Relaxed structures from a DFT study of gaseous ZrCl4(py); name: tetrachloro(pyridine)zirconium

They can include metastable forms and fragments. An ion may have rearranged or come apart. Learned potentials proposed many of the starting structures.

The neutral form of ZrCl4(py) (5 C, 4 Cl, 5 H, 1 N and 1 Zr atoms, singlet), relaxed in ωB97X-D3(BJ):
16
pbc="F F F"
Zr -1.563 1.251 -1.777
Cl -2.801 2.417 -3.387
Cl -0.31 -0.064 -3.267
Cl -0.507 3.116 -0.816
Cl -3.405 0.285 -0.678
C -0.689 -0.675 0.886
C 0.145 -1.31 1.802
C 1.524 -1.167 1.669
C 2.017 -0.39 0.62
C 1.114 0.208 -0.249
N -0.216 0.07 -0.122
H -1.774 -0.76 0.953
H -0.292 -1.906 2.606
H 2.206 -1.653 2.371
H 3.089 -0.245 0.47
H 1.463 0.823 -1.081

The cation of ZrCl4(py) (5 C, 4 Cl, 5 H, 1 N and 1 Zr atoms, charge +1, doublet), relaxed in ωB97X-D3(BJ):
16
pbc="F F F"
Zr -1.542 0.885 -1.757
Cl -2.455 2.98 -2.678
Cl -0.468 0.024 -3.582
Cl -0.87 2.998 -0.669
Cl -3.45 -0.251 -1.215
C -0.677 -0.538 0.949
C 0.155 -1.064 1.925
C 1.535 -1.046 1.716
C 2.037 -0.497 0.534
C 1.145 0.012 -0.396
N -0.189 -0.008 -0.193
H -1.763 -0.536 1.069
H -0.279 -1.485 2.835
H 2.215 -1.457 2.468
H 3.109 -0.463 0.33
H 1.496 0.447 -1.336

The anion of ZrCl4(py) (5 C, 4 Cl, 5 H, 1 N and 1 Zr atoms, charge -1, doublet), relaxed in ωB97X-D3(BJ):
16
pbc="F F F"
Zr 1.285 -1.469 1.461
Cl 0.028 -3.042 2.767
Cl 3.667 -1.181 1.431
Cl 1.422 -3.122 -0.335
Cl 1.138 0.193 3.248
C 0.456 1.16 0.099
C -0.251 2.002 -0.72
C -1.326 1.518 -1.509
C -1.615 0.133 -1.402
C -0.879 -0.679 -0.579
N 0.177 -0.204 0.202
H 1.271 1.522 0.728
H 0.031 3.058 -0.743
H -1.901 2.177 -2.163
H -2.428 -0.316 -1.981
H -1.077 -1.749 -0.503

The neutral form of ZrCl3(py) (5 C, 3 Cl, 5 H, 1 N and 1 Zr atoms, doublet), relaxed in ωB97X-D3(BJ):
15
pbc="F F F"
Zr -1.726 1.58 1.469
Cl -0.4 1.36 3.437
Cl -3.63 0.343 0.749
Cl -2.076 3.875 1.028
C -0.727 -0.435 -0.826
C 0.122 -1.198 -1.617
C 1.468 -1.295 -1.269
C 1.912 -0.623 -0.13
C 1.003 0.12 0.611
N -0.298 0.22 0.272
H -1.789 -0.338 -1.059
H -0.279 -1.709 -2.495
H 2.161 -1.887 -1.873
H 2.954 -0.67 0.191
H 1.307 0.657 1.512

The cation of ZrCl3(py) (5 C, 3 Cl, 5 H, 1 N and 1 Zr atoms, charge +1, singlet), relaxed in ωB97X-D3(BJ):
15
pbc="F F F"
Zr -1.667 1.429 1.496
Cl -1.115 0.87 3.643
Cl -3.794 0.841 0.886
Cl -1.125 3.592 0.999
C -0.777 -0.581 -0.761
C 0.097 -1.318 -1.545
C 1.468 -1.229 -1.293
C 1.926 -0.404 -0.261
C 0.997 0.303 0.485
N -0.33 0.215 0.237
H -1.858 -0.616 -0.916
H -0.296 -1.952 -2.343
H 2.178 -1.8 -1.897
H 2.989 -0.31 -0.034
H 1.307 0.96 1.304

The anion of ZrCl3(py) (5 C, 3 Cl, 5 H, 1 N and 1 Zr atoms, charge -1, singlet), relaxed in ωB97X-D3(BJ):
15
pbc="F F F"
Zr -0.947 1.274 1.344
Cl -0.339 0.274 3.478
Cl -3.078 0.194 0.901
Cl -1.146 3.653 1.648
C -0.54 0.076 -1.582
C -0.024 -1.178 -1.608
C 0.829 -1.608 -0.504
C 1.301 -0.699 0.386
C 0.898 0.716 0.302
N -0.277 0.944 -0.54
H -1.231 0.436 -2.354
H -0.269 -1.862 -2.425
H 1.11 -2.663 -0.42
H 1.994 -1.005 1.18
H 1.72 1.449 0.192
